Relaxed point defects in MgSeO3 (C2/c)

Each is one defect in a periodic cell, named by the atoms that it adds and removes. Nearby atoms may have rearranged, and its site needn't be the most stable one. Unless it was free, the lattice is the bulk crystal's, which may come from another functional.

O in place of one Mg atom (Mg15O49Se16, charge +2), loosely relaxed in r2SCAN:
80
Lattice="7.8243 5.0019 -0.0032 -7.8243 5.0019 0.0032 -5.2762 0 13.9935" pbc="T T T"
O -2.544 7.669 0.334
Mg 0.964 1.106 0.417
O -3.192 5.214 0.399
O 0.348 7.639 0.64
O -2.895 1.893 0.667
Mg -4.045 3.526 1.145
O 6.908 5.115 1.065
Mg 3.631 3.672 1.287
Se -2.534 6.357 1.475
O -5.905 4.7 1.683
Se -2.014 1.116 1.895
Se 1.02 8.209 2.06
O 2.472 7.299 2.2
O 0.896 2.143 2.254
Se 0.533 3.781 2.38
O -3.915 6.899 2.363
O 4.589 5.025 2.459
O 2.066 4.414 2.588
O -2.788 3.857 2.768
Mg -5.571 5.913 3.379
Mg 3.03 5.969 3.584
O -0.132 3.786 4.127
Se -3.068 3.808 4.424
O -4.613 4.533 4.508
O -7.18 4.949 4.593
O -3.574 2.183 4.741
O 1.237 7.027 4.74
O -5.308 7.285 4.904
O 0.791 4.339 5.132
Se -3.935 8.207 5.085
Se -0.563 1.048 5.156
O 3.355 4.799 5.309
Se -0.315 6.778 5.31
Mg -5.972 3.762 5.714
O -9.53 5.036 5.94
O -0.043 5.061 6.012
O 0.259 1.806 6.412
O -3.114 7.681 6.439
Mg -3.517 1.189 6.553
O -0.232 7.492 6.845
O -5.209 2.337 7.305
O -5.707 4.807 7.392
O -2.185 2.329 7.585
Mg -1.758 8.869 7.576
O -5.381 8.144 7.72
O 4.329 4.927 8.133
Mg -6.509 6.537 8.086
Mg 0.92 6.38 8.318
Se -5.146 3.639 8.502
O -8.527 5.286 8.704
Se -1.498 1.801 9.027
Se -4.616 8.954 8.995
O -0.056 2.698 9.129
O -6.572 3.155 9.31
O -1.733 7.855 9.344
O 1.945 5.039 9.411
O -0.544 5.532 9.381
Se -2.124 6.183 9.553
O -5.461 6.048 9.796
Mg -8.21 4.061 10.438
Mg 0.307 4.07 10.594
O -2.347 6.009 11.209
Se -5.795 6.196 11.442
O -7.391 5.586 11.513
O -9.87 4.927 11.562
O -1.348 3.105 11.681
O -6.173 7.867 11.663
O -7.725 2.688 11.841
Se -6.289 1.771 11.936
Se -3.215 8.791 12.108
O 0.648 5.283 12.308
Se -2.739 3.624 12.542
Mg -8.865 6.292 12.699
O -12.168 4.785 12.92
Mg -1.196 6.416 12.86
O -5.586 2.299 13.366
O -2.329 8.044 13.357
Mg -6.188 8.801 13.502
O -2.106 4.768 13.647
O -2.712 2.307 13.698

O in place of one Mg atom (Mg15O49Se16, charge -2), loosely relaxed in r2SCAN:
80
Lattice="7.8243 5.0019 -0.0032 -7.8243 5.0019 0.0032 -5.2762 0 13.9935" pbc="T T T"
O 2.219 2.615 0.235
O -3.138 5.238 0.418
Mg 0.89 1.109 0.524
O -2.54 7.837 0.526
O -2.899 1.942 0.652
O 0.346 7.643 0.665
Mg -4.053 3.6 1.098
O 6.899 5.171 1.096
Mg 3.622 3.683 1.38
Se -2.516 6.38 1.452
O -5.914 4.694 1.724
Se -2.031 1.193 1.9
Se 1.032 8.186 2.089
O 2.499 7.3 2.191
O -3.9 6.842 2.416
O 0.838 2.088 2.497
O 4.592 5.113 2.491
Se 0.561 3.773 2.647
O 2.153 4.391 2.594
O -2.838 3.836 2.816
Mg -5.515 5.935 3.408
Mg 2.979 5.954 3.634
O 0.238 3.975 4.297
Se -3.132 3.783 4.461
O -4.718 4.418 4.536
O -7.198 5 4.586
O 1.344 6.851 4.687
O -3.527 2.133 4.765
O -5.085 7.301 4.851
Se -3.641 8.231 4.875
Se -0.538 1.147 5.101
O 3.296 4.707 5.349
Se -0.049 6.345 5.55
Mg -6.165 3.656 5.723
Mg 1.487 3.54 5.907
O -9.513 5.184 5.914
O -2.858 7.642 6.236
O 0.338 1.905 6.341
Mg -3.494 1.16 6.587
O -0.016 7.693 6.646
O 0.586 5.215 6.665
O -5.129 2.292 7.299
O -5.71 4.756 7.36
Mg -1.661 8.828 7.41
O -5.468 7.987 7.653
O -2.313 2.307 7.769
O 4.32 4.75 8.015
Mg -6.647 6.362 8.164
Mg 1.036 6.293 8.328
Se -5.086 3.606 8.466
O -8.492 5.231 8.616
Se -4.592 8.772 8.888
Se -1.507 1.74 9.147
O -0.048 2.644 9.078
O -1.639 7.759 9.088
O -6.467 3.08 9.307
O 2.046 4.895 9.414
O -0.426 5.562 9.483
Se -2.036 6.151 9.538
O -5.463 6.057 9.817
Mg -8.408 4 10.413
Mg 0.33 4 10.548
O -1.659 3.652 10.909
O -10.226 4.569 11.192
O -2.354 6.323 11.166
O -7.543 5.511 11.314
Se -5.998 6.095 11.449
O -6.334 7.788 11.718
O -7.705 2.664 11.788
Se -6.281 1.727 11.898
O -1.794 2.625 11.988
Se -3.4 8.633 12.154
O 0.631 5.257 12.31
Se -2.992 3.604 12.844
Mg -1.179 6.435 12.823
O -12.213 4.792 12.986
O -5.586 2.281 13.319
O -2.309 8.057 13.35
Mg -6.252 8.793 13.535
O -2.024 4.776 13.624

O in place of one Mg atom (Mg15O49Se16, charge -4), loosely relaxed in r2SCAN:
80
Lattice="7.8243 5.0019 -0.0032 -7.8243 5.0019 0.0032 -5.2762 0 13.9935" pbc="T T T"
O 2.296 2.507 0.255
Mg 0.925 1.106 0.482
O -3.005 5.245 0.494
O -2.869 1.941 0.682
O 0.392 7.629 0.701
O -2.453 7.852 0.698
Mg -3.986 3.624 1.095
O 6.939 5.153 1.146
Mg 3.586 3.662 1.32
Se -2.469 6.385 1.584
O -5.877 4.714 1.716
Se -2.015 1.167 1.927
Se 1.089 8.207 2.106
O 2.562 7.329 2.184
O 0.82 2.112 2.5
O 4.585 5.088 2.472
O -3.897 6.81 2.486
Se 0.555 3.794 2.64
O 2.156 4.392 2.589
O -2.763 3.865 2.826
Mg -5.537 5.965 3.423
Mg 2.992 5.948 3.614
O 0.234 4.006 4.293
Se -3.102 3.767 4.464
O -4.684 4.422 4.489
O -7.151 5.1 4.567
O 1.389 6.83 4.61
O -3.47 2.103 4.679
O -5.157 7.346 4.87
Se -3.688 8.235 4.882
Se -0.545 1.183 5.126
O 3.265 4.732 5.357
Se -0.049 6.438 5.464
Mg -6.132 3.733 5.702
O -9.493 5.159 5.888
Mg 1.424 3.64 5.961
O -2.9 7.594 6.208
O 0.292 1.97 6.38
O -0.028 7.881 6.378
Mg -3.526 1.152 6.559
O 0.487 5.374 6.69
O -5.005 2.551 7.014
O -5.784 4.895 7.334
Mg -1.633 8.719 7.45
O -2.311 2.275 7.677
O -5.62 8.151 7.73
O -3.409 9.664 7.933
Mg -6.711 6.445 8.244
Se -4.97 3.718 8.312
Mg 0.599 6.492 8.543
O -8.564 5.231 8.616
O -1.105 7.541 8.9
Se -4.687 9.021 8.891
Se -1.655 1.663 9.111
O 2.261 5.423 9.095
O -0.214 2.575 9.267
O -6.226 3.133 9.273
Se -2.046 5.641 9.726
O -0.332 5.293 9.792
O -5.459 6.164 9.817
Mg -8.43 3.83 10.338
O -2.382 4.062 10.374
Mg -0.268 3.651 10.959
O -10.253 4.473 11.127
O -2.313 6.463 11.186
O -7.481 5.341 11.26
Se -5.988 6.047 11.432
O -7.68 2.578 11.801
O -6.407 7.716 11.79
Se -6.322 1.568 11.917
Se -3.396 8.552 12.141
O -1.361 2.585 12.24
O 0.542 5.17 12.487
Se -2.747 3.366 12.739
Mg -1.214 6.398 12.86
O -12.199 4.741 12.973
O -5.587 2.186 13.3
O -2.267 8.092 13.363
O -2.092 4.748 13.608
Mg -6.238 8.747 13.573

O in place of one Mg atom (Mg15O49Se16, charge +1, atomic moments summing to 0.9 μB), loosely relaxed in r2SCAN:
80
Lattice="7.8243 5.0019 -0.0032 -7.8243 5.0019 0.0032 -5.2762 0 13.9935" pbc="T T T"
O -2.541 7.667 0.329
Mg 0.956 1.11 0.415
O -3.192 5.207 0.392
O 0.335 7.637 0.648
O -2.909 1.891 0.677
Mg -4.063 3.52 1.146
O 6.904 5.116 1.067
Mg 3.635 3.671 1.289
Se -2.536 6.351 1.465
O -5.906 4.698 1.685
Se -2.019 1.118 1.896
Se 1.005 8.207 2.069
O 2.461 7.297 2.211
O 0.904 2.141 2.254
O -3.915 6.891 2.35
Se 0.538 3.779 2.365
O 4.59 5.019 2.461
O 2.069 4.42 2.57
O -2.791 3.862 2.763
Mg -5.57 5.908 3.387
Mg 3.034 5.966 3.594
O -0.14 3.832 4.094
Se -3.058 3.804 4.425
O -4.602 4.529 4.513
O -7.169 4.946 4.569
O -3.563 2.182 4.735
O 1.246 7.029 4.755
O -5.241 7.302 4.842
O 0.795 4.342 5.125
Se -3.874 8.224 5.06
Se -0.543 1.064 5.162
O 3.378 4.807 5.304
Se -0.308 6.782 5.323
Mg -5.978 3.783 5.714
O -9.512 5.029 5.933
O -0.038 5.051 6.008
O 0.282 1.803 6.389
O -3.045 7.665 6.404
Mg -3.498 1.188 6.565
O -0.225 7.48 6.862
O -5.218 2.341 7.296
O -5.718 4.816 7.395
O -2.249 2.339 7.627
Mg -1.757 8.89 7.584
O -5.398 8.091 7.699
O 4.303 4.89 8.112
Mg -6.592 6.54 8.098
Mg 0.934 6.376 8.331
Se -5.148 3.642 8.491
O -8.544 5.29 8.719
Se -4.646 8.901 8.959
Se -1.564 1.804 9.07
O -0.106 2.698 9.159
O -6.568 3.155 9.308
O 1.931 5.009 9.396
O -0.549 5.542 9.381
O -1.735 7.857 9.352
Se -2.127 6.187 9.554
O -5.484 6.043 9.801
Mg -8.208 4.073 10.43
Mg 0.314 4.071 10.578
O -2.349 6.007 11.212
Se -5.794 6.194 11.449
O -7.386 5.58 11.539
O -9.869 4.925 11.581
O -1.339 3.121 11.71
O -6.175 7.864 11.67
O -7.714 2.696 11.838
Se -6.267 1.784 11.931
Se -3.211 8.786 12.111
O 0.653 5.289 12.305
Se -2.735 3.633 12.555
Mg -8.866 6.297 12.698
O -12.163 4.778 12.93
Mg -1.169 6.42 12.851
O -5.579 2.305 13.373
O -2.331 8.03 13.357
Mg -6.186 8.809 13.496
O -2.71 2.316 13.712
O -2.109 4.781 13.661

O in place of one Mg atom (Mg15O49Se16, charge -1, atomic moments summing to 0.9 μB), loosely relaxed in r2SCAN:
80
Lattice="7.8243 5.0019 -0.0032 -7.8243 5.0019 0.0032 -5.2762 0 13.9935" pbc="T T T"
O 2.161 2.674 0.253
O -3.147 5.244 0.401
Mg 0.857 1.106 0.547
O -2.58 7.852 0.499
O -2.906 1.955 0.655
O 0.329 7.664 0.658
Mg -4.062 3.62 1.104
O 6.877 5.184 1.089
Mg 3.626 3.685 1.433
Se -2.535 6.391 1.435
O -5.93 4.701 1.716
Se -2.042 1.209 1.909
Se 1.019 8.193 2.09
O 2.481 7.303 2.179
O -3.929 6.844 2.387
O 0.831 2.086 2.486
O 4.588 5.124 2.499
O 2.139 4.391 2.615
Se 0.546 3.771 2.66
O -2.846 3.871 2.806
Mg -5.522 5.932 3.403
Mg 2.972 5.964 3.631
O 0.227 3.946 4.309
Se -3.134 3.797 4.454
O -4.725 4.417 4.531
O -7.211 4.988 4.585
O -3.516 2.139 4.746
O 1.341 6.84 4.693
O -5.078 7.295 4.843
Se -3.63 8.214 4.88
Se -0.538 1.138 5.113
O 3.312 4.696 5.347
Se -0.05 6.321 5.552
Mg -6.175 3.65 5.705
Mg 1.496 3.529 5.896
O -9.503 5.169 5.938
O -2.861 7.622 6.251
O 0.357 1.884 6.352
Mg -3.495 1.133 6.551
O 0.592 5.191 6.661
O -0.016 7.661 6.663
O -5.116 2.256 7.314
O -5.697 4.725 7.358
Mg -1.657 8.772 7.41
O -5.422 7.993 7.643
O -2.287 2.305 7.732
O 4.366 4.757 8.029
Mg -6.549 6.369 8.132
Mg 1.038 6.276 8.309
Se -5.092 3.572 8.469
O -8.495 5.221 8.615
Se -4.548 8.77 8.881
O 0.007 2.641 9.022
Se -1.442 1.736 9.071
O -1.647 7.724 9.157
O -6.49 3.064 9.299
O 2.074 4.888 9.406
O -0.423 5.507 9.462
Se -2.033 6.096 9.543
O -5.442 6.057 9.829
Mg -8.396 3.998 10.43
Mg 0.48 4.01 10.48
O -1.586 3.438 10.905
O -10.2 4.629 11.182
O -2.343 6.115 11.193
O -7.582 5.563 11.271
Se -6.02 6.101 11.443
O -6.321 7.795 11.721
O -7.718 2.656 11.781
Se -6.295 1.712 11.884
O -1.781 2.843 12.086
Se -3.385 8.689 12.136
O 0.605 5.24 12.296
Mg -1.183 6.483 12.842
Se -3.163 3.77 12.988
O -12.204 4.835 12.964
O -5.595 2.285 13.297
O -2.298 8.101 13.327
Mg -6.277 8.79 13.552
O -2.147 4.889 13.716

O in place of one Mg atom (Mg15O49Se16, charge -3, atomic moments summing to 0.8 μB), loosely relaxed in r2SCAN:
80
Lattice="7.8243 5.0019 -0.0032 -7.8243 5.0019 0.0032 -5.2762 0 13.9935" pbc="T T T"
O 2.418 2.572 0.099
Mg 1.021 1.158 0.457
O -2.928 5.248 0.511
O -2.424 7.858 0.643
O -2.764 1.994 0.732
O 0.462 7.645 0.677
O 7.004 5.178 1.14
Mg -3.926 3.646 1.156
Mg 3.659 3.672 1.368
Se -2.421 6.416 1.58
O -5.818 4.731 1.716
Se -1.938 1.171 1.965
Se 1.139 8.225 2.092
O 2.602 7.34 2.209
O 0.895 2.125 2.422
O 4.654 5.1 2.508
O -3.874 6.84 2.453
Se 0.596 3.799 2.625
O 2.195 4.398 2.594
O -2.753 3.885 2.892
Mg -5.521 5.952 3.423
Mg 3.009 5.951 3.625
O 0.249 3.956 4.275
Se -3.124 3.771 4.519
O -4.712 4.412 4.537
O -7.183 5.062 4.563
O 1.338 6.81 4.622
O -3.502 2.108 4.739
O -5.152 7.316 4.865
Se -3.694 8.219 4.9
Se -0.569 1.149 5.129
O 3.251 4.709 5.361
Se -0.089 6.378 5.473
Mg -6.186 3.672 5.702
Mg 1.419 3.58 5.943
O -9.517 5.121 5.893
O -2.938 7.597 6.256
O 0.28 1.922 6.383
O -0.079 7.787 6.452
Mg -3.575 1.126 6.569
O 0.456 5.285 6.68
O -5.159 2.389 7.108
O -5.85 4.797 7.361
Mg -1.697 8.746 7.433
O -2.305 2.207 7.651
O -5.609 8.058 7.707
O -3.495 9.689 7.989
Mg -6.741 6.401 8.23
Se -5.15 3.591 8.378
Mg 0.596 6.335 8.479
O -8.589 5.21 8.659
O -1.25 7.499 8.938
Se -4.696 8.877 8.909
Se -1.678 1.677 9.117
O -0.231 2.586 9.26
O -6.519 3.058 9.252
O 2.081 5.133 9.302
O -2.864 4.344 9.602
Se -2.096 5.824 9.745
O -0.465 5.285 9.769
O -5.52 6.126 9.827
Mg -8.34 3.87 10.35
Mg 0.069 3.75 10.896
O -10.216 4.374 11.081
O -7.519 5.393 11.341
O -2.323 6.242 11.363
Se -5.986 6.022 11.459
O -7.642 2.579 11.788
O -6.321 7.705 11.833
Se -6.228 1.629 11.896
O -1.509 3.092 11.878
Se -3.33 8.549 12.201
O 0.675 5.195 12.427
Se -2.789 3.688 12.766
Mg -1.084 6.459 12.945
O -12.123 4.777 12.966
O -5.515 2.24 13.285
O -2.162 8.14 13.392
Mg -6.161 8.778 13.6
O -1.987 4.87 13.763

O in place of one Se atom (Mg16O49Se15, charge -2), loosely relaxed in r2SCAN:
80
Lattice="7.8243 5.0019 -0.0032 -7.8243 5.0019 0.0032 -5.2762 0 13.9935" pbc="T T T"
O -3.206 5.131 0.329
O -2.522 7.569 0.254
Mg 0.928 1.201 0.443
O 0.265 7.67 0.645
O -2.934 1.942 0.656
O 6.909 5.213 1.006
Mg -4.15 3.506 1.162
Mg 3.656 3.57 1.276
Se -2.467 6.231 1.41
O -5.942 4.649 1.69
Se -2.054 1.148 1.884
O 0.976 3.552 2.131
O 2.378 7.205 2.142
Se 0.964 8.176 2.087
O 1.104 2.103 2.201
O -3.787 6.786 2.329
O 4.639 4.977 2.379
O 2.247 4.144 2.483
O -3.014 3.911 2.787
Mg -5.616 5.945 3.43
Mg 2.668 5.807 3.616
Se -3.327 3.752 4.439
O -4.928 4.339 4.519
O 0.19 4.486 4.528
O -7.329 5.088 4.528
O -3.642 2.074 4.643
O 1.227 6.827 4.697
O -5.113 7.265 4.869
Se -3.674 8.201 4.939
Se -0.636 1.23 5.108
O 3.25 4.688 5.325
Se -0.104 5.919 5.403
Mg -6.488 3.592 5.754
Mg 1.436 3.591 5.872
O -9.58 5.243 5.934
O 0.285 1.962 6.336
O -2.979 7.7 6.37
Mg -3.598 1.165 6.506
O 0.65 5.207 6.797
O -0.05 7.786 6.906
O -5.13 2.374 7.331
O -5.774 4.845 7.338
Mg -1.616 8.802 7.409
O -2.312 2.354 7.635
O -5.533 8.067 7.678
O 4.26 4.876 8.061
Mg -6.705 6.469 8.119
Mg 0.85 6.538 8.201
Se -5.101 3.715 8.416
O -8.533 5.325 8.682
Se -4.687 8.9 8.894
Se -1.623 1.803 9.056
O -0.172 2.723 9.159
O -6.43 3.227 9.399
O 1.941 5.015 9.42
O -1.775 7.925 9.386
O -0.509 5.665 9.51
Se -2.107 6.252 9.574
O -5.499 6.126 9.786
Mg -8.179 4.082 10.368
Mg 0.324 4.106 10.538
O -2.419 6.065 11.231
Se -5.796 6.231 11.433
O -7.381 5.593 11.515
O -1.336 3.131 11.645
O -9.858 4.955 11.57
O -6.188 7.892 11.679
O -7.74 2.704 11.798
Se -6.291 1.781 11.852
Se -3.227 8.836 12.086
O 0.63 5.298 12.292
Se -2.712 3.643 12.534
Mg -8.847 6.315 12.7
Mg -1.176 6.442 12.849
O -12.162 4.825 12.927
O -5.557 2.344 13.246
O -2.373 8.038 13.323
Mg -6.209 8.843 13.517
O -2.684 2.29 13.631
O -2.027 4.753 13.628

O in place of one Se atom (Mg16O49Se15, charge -4), loosely relaxed in r2SCAN:
80
Lattice="7.8243 5.0019 -0.0032 -7.8243 5.0019 0.0032 -5.2762 0 13.9935" pbc="T T T"
O -3.384 5.124 0.205
O -2.614 7.582 0.261
Mg 0.928 1.135 0.475
O -2.995 1.875 0.65
O 0.258 7.625 0.696
Mg -4.163 3.493 1.073
O 6.895 5.16 1.081
Mg 3.705 3.479 1.212
Se -2.647 5.868 1.58
O -5.973 4.641 1.731
Se -2.087 1.131 1.88
O 2.399 7.229 2.15
Se 0.958 8.158 2.109
O -3.97 6.732 2.341
O 0.918 2.046 2.368
O -2.963 4.348 2.436
O 2.192 4.305 2.443
O 4.612 4.955 2.399
Se 0.596 3.722 2.576
Mg -5.46 5.812 3.464
Mg 2.945 5.871 3.528
O 0.329 3.915 4.231
O -3.459 2.011 4.336
O -7.21 5.027 4.641
O -4.7 4.312 4.681
O 1.303 6.843 4.704
Se -3.105 3.635 4.827
O -5.074 7.257 4.861
Se -3.63 8.194 4.904
Se -0.576 1.182 5.124
O 3.27 4.685 5.271
Se -0.06 6.336 5.63
Mg -6.222 3.672 5.815
Mg 1.482 3.532 5.921
O -9.557 5.259 5.966
O -2.882 7.697 6.307
Mg -3.559 1.216 6.447
O 0.243 1.993 6.362
O -2.921 3.201 6.456
O 0.634 5.226 6.721
O -0.063 7.698 6.682
O -5.188 2.262 7.323
O -5.733 4.792 7.388
Mg -1.643 8.904 7.636
O -5.581 8.081 7.686
O 4.287 4.84 7.944
Mg -7.222 6.512 8.342
Se -4.998 3.67 8.412
Mg 1.195 6.298 8.431
O -8.338 5.019 8.684
Se -4.571 8.799 8.844
O -1.578 3.79 9.021
O -0.252 3.138 9.146
O -1.798 7.714 9.348
O -6.225 3.101 9.461
O 2.197 4.949 9.549
Se -1.886 5.909 9.496
O -0.175 5.841 9.722
O -5.639 6.252 9.756
Mg -8.265 4.064 10.323
Mg 0.306 4.111 10.691
O -2.327 5.792 11.174
Se -5.825 6.233 11.416
O -9.903 4.969 11.613
O -7.367 5.546 11.588
O -1.335 3.118 11.746
O -6.215 7.882 11.762
O -7.757 2.731 11.895
Se -6.335 1.787 11.99
Se -3.274 8.855 12.074
O 0.597 5.3 12.421
Se -2.751 3.647 12.514
Mg -8.795 6.406 12.745
Mg -1.251 6.386 12.793
O -12.205 4.788 12.984
O -2.462 7.948 13.283
O -5.629 2.336 13.421
Mg -6.368 8.715 13.63
O -2.799 2.329 13.693
O -2.161 4.777 13.661

O in place of one Se atom (Mg16O49Se15, charge -6), loosely relaxed in r2SCAN:
80
Lattice="7.8243 5.0019 -0.0032 -7.8243 5.0019 0.0032 -5.2762 0 13.9935" pbc="T T T"
O -3.171 5.203 0.334
O 0.1 7.117 0.403
O -2.596 7.69 0.385
Mg 0.95 1.084 0.577
O -3.008 1.949 0.668
O 6.841 5.158 1.082
Mg -4.444 3.638 1.231
Mg 3.57 3.614 1.272
Se -2.544 6.308 1.467
O -5.728 5 1.633
Se -2.108 1.164 1.872
Se 0.543 7.136 2.103
O 2.328 7.129 2.092
O 0.726 2.18 2.404
O 4.557 5.005 2.408
O -3.843 6.907 2.41
O 2.138 4.304 2.491
Se 0.478 3.884 2.581
O -2.983 3.949 2.725
Mg -5.632 5.86 3.323
Mg 2.909 5.896 3.522
O 0.239 4.027 4.258
O -3.539 2.045 4.447
Se -3.222 3.751 4.419
O -4.812 4.367 4.495
O -7.27 5.108 4.665
O 1.336 6.855 4.731
O -5.149 7.286 4.824
Se -3.697 8.202 4.91
Se -0.629 1.25 5.125
O 3.223 4.699 5.279
Se -0.076 6.386 5.602
Mg -6.226 3.711 5.768
Mg 1.414 3.612 5.902
O -1.789 0.326 5.968
O -2.963 7.695 6.322
Mg -3.612 1.265 6.413
O 0.178 2.07 6.378
O -0.126 7.821 6.537
O -3.259 3.276 6.792
O 0.529 5.288 6.762
O -5.272 2.073 7.247
O -5.473 4.696 7.304
O -5.604 8.108 7.637
Mg -1.626 8.909 7.585
O 4.306 4.826 7.951
Se -4.533 3.497 8.081
Mg -7.184 6.515 8.322
O -8.238 4.971 8.583
Mg 1.334 6.298 8.566
Se -4.523 8.719 8.799
O -1.55 3.705 9.111
O -0.245 3.02 9.266
O -1.633 7.646 9.271
O -6.069 2.992 9.483
Se -1.796 5.854 9.492
O 2.269 4.806 9.625
O -5.669 6.346 9.747
O -0.099 5.736 9.751
Mg -7.784 3.811 10.028
Mg 0.356 4.045 10.756
O -2.258 5.823 11.17
Se -5.849 6.17 11.396
O -7.388 5.446 11.525
O -10.135 5.136 11.655
O -7.666 2.686 11.849
O -1.261 3.079 11.843
O -6.275 7.783 11.849
Se -6.257 1.715 11.959
Se -3.315 8.868 12.101
Se -2.697 3.647 12.542
O 0.618 5.261 12.452
Mg -8.86 6.249 12.657
Mg -1.188 6.452 12.812
O -4.483 9.693 13.04
O -2.374 8.05 13.268
O -5.548 2.299 13.378
O -2.127 4.822 13.66
Mg -6.184 8.698 13.665
O -2.751 2.383 13.766

O in place of one Se atom (Mg16O49Se15, charge -1, atomic moments summing to 0.9 μB), loosely relaxed in r2SCAN:
80
Lattice="7.8243 5.0019 -0.0032 -7.8243 5.0019 0.0032 -5.2762 0 13.9935" pbc="T T T"
O -3.208 5.145 0.331
O -2.525 7.587 0.277
Mg 0.916 1.183 0.433
O -2.938 1.957 0.647
O 0.262 7.688 0.672
O 6.878 5.209 1.045
Mg -4.148 3.527 1.143
Mg 3.678 3.565 1.246
Se -2.484 6.241 1.42
O -5.955 4.702 1.705
Se -2.088 1.167 1.888
O 2.396 7.25 2.148
Se 0.968 8.202 2.099
O 1.074 2.169 2.258
O -3.825 6.795 2.324
O 0.946 3.558 2.43
O 4.548 5.027 2.38
O 2.2 4.17 2.461
O -2.998 3.938 2.776
Mg -5.562 5.904 3.443
Mg 2.809 5.904 3.618
Se -3.261 3.774 4.436
O -4.866 4.352 4.55
O 0.114 4.483 4.503
O -7.288 5.08 4.526
O -3.577 2.096 4.646
O 1.274 6.836 4.679
O -5.128 7.313 4.802
Se -3.664 8.22 4.903
Se -0.617 1.214 5.092
O 3.261 4.706 5.291
Se -0.042 5.968 5.424
Mg -6.427 3.601 5.748
Mg 1.43 3.579 5.86
O -9.552 5.214 5.916
O 0.289 1.954 6.325
O -2.983 7.685 6.325
Mg -3.581 1.166 6.512
O 0.691 5.2 6.778
O -0.053 7.71 6.83
O -5.138 2.374 7.311
O -5.805 4.828 7.34
Mg -1.631 8.786 7.402
O -2.307 2.337 7.626
O -5.534 8.052 7.654
O 4.27 4.843 8.033
Mg -6.714 6.464 8.124
Mg 0.885 6.482 8.231
Se -5.112 3.706 8.417
O -8.538 5.304 8.667
Se -4.681 8.877 8.875
Se -1.627 1.784 9.05
O -0.181 2.707 9.162
O -1.761 7.898 9.349
O -6.463 3.2 9.361
O 1.953 4.996 9.406
O -0.507 5.634 9.496
Se -2.104 6.227 9.564
O -5.509 6.113 9.784
Mg -8.194 4.071 10.367
Mg 0.323 4.087 10.543
O -2.414 6.056 11.22
Se -5.813 6.219 11.43
O -7.399 5.585 11.508
O -9.88 4.951 11.566
O -1.359 3.118 11.667
O -6.2 7.881 11.686
O -7.743 2.703 11.801
Se -6.298 1.779 11.872
Se -3.244 8.833 12.089
O 0.625 5.294 12.298
Se -2.733 3.643 12.543
Mg -8.861 6.306 12.692
Mg -1.19 6.443 12.838
O -12.181 4.818 12.934
O -5.57 2.336 13.275
O -2.388 8.035 13.324
Mg -6.214 8.843 13.517
O -2.049 4.76 13.637
O -2.704 2.308 13.677

O in place of one Se atom (Mg16O49Se15, charge -3, atomic moments summing to 0.8 μB), loosely relaxed in r2SCAN:
80
Lattice="7.8243 5.0019 -0.0032 -7.8243 5.0019 0.0032 -5.2762 0 13.9935" pbc="T T T"
O -3.377 5.163 0.205
O -2.619 7.65 0.215
Mg 0.913 1.158 0.494
O -2.986 1.923 0.659
O 0.276 7.664 0.664
Mg -4.165 3.538 1.094
O 6.891 5.199 1.066
Mg 3.735 3.524 1.23
Se -2.641 5.894 1.584
O -5.976 4.662 1.737
Se -2.076 1.17 1.884
Se 0.954 8.172 2.096
O 2.403 7.253 2.155
O -3.959 6.772 2.333
O 0.923 2.059 2.377
O 4.62 5.002 2.41
O 2.205 4.32 2.458
O -2.958 4.401 2.452
Se 0.61 3.735 2.592
Mg -5.442 5.828 3.455
Mg 2.952 5.891 3.535
O 0.342 3.908 4.249
O -3.469 2.028 4.407
O -4.716 4.324 4.692
O -7.235 5 4.659
O 1.282 6.833 4.705
Se -3.125 3.664 4.87
O -5.038 7.249 4.876
Se -3.609 8.206 4.923
Se -0.559 1.185 5.152
O 3.281 4.685 5.282
Se -0.08 6.301 5.607
Mg -6.23 3.646 5.817
Mg 1.507 3.511 5.918
O -9.564 5.29 6
O -2.873 7.735 6.346
Mg -3.566 1.23 6.44
O 0.305 1.948 6.392
O -2.948 3.271 6.516
O 0.588 5.169 6.693
O -0.07 7.626 6.731
O -5.217 2.219 7.276
O -5.667 4.746 7.414
Mg -1.647 8.956 7.598
O -5.543 8.041 7.697
O 4.243 4.895 8.001
Mg -6.934 6.248 8.263
Se -4.962 3.558 8.407
Mg 1.036 6.342 8.357
O -8.244 4.924 8.667
O -1.381 2.979 8.841
Se -4.637 8.86 8.874
O -0.102 2.785 9.226
O -6.198 3.019 9.447
O -1.878 7.799 9.359
O 2.002 4.954 9.475
O -0.435 5.668 9.545
Se -2.092 6.119 9.558
O -5.492 6.157 9.823
Mg -8.275 4.181 10.401
Mg 0.304 4.114 10.657
O -2.415 5.971 11.215
Se -5.788 6.252 11.471
O -9.884 5.019 11.608
O -7.354 5.604 11.593
O -1.417 3.173 11.678
O -6.188 7.917 11.716
O -7.763 2.724 11.815
Se -6.323 1.8 11.963
Se -3.26 8.905 12.087
O 0.579 5.322 12.368
Se -2.793 3.678 12.554
Mg -1.243 6.437 12.835
Mg -8.783 6.472 12.755
O -12.198 4.85 12.97
O -2.443 8.014 13.296
O -5.655 2.359 13.401
Mg -6.366 8.753 13.611
O -2.812 2.363 13.7
O -2.154 4.811 13.663
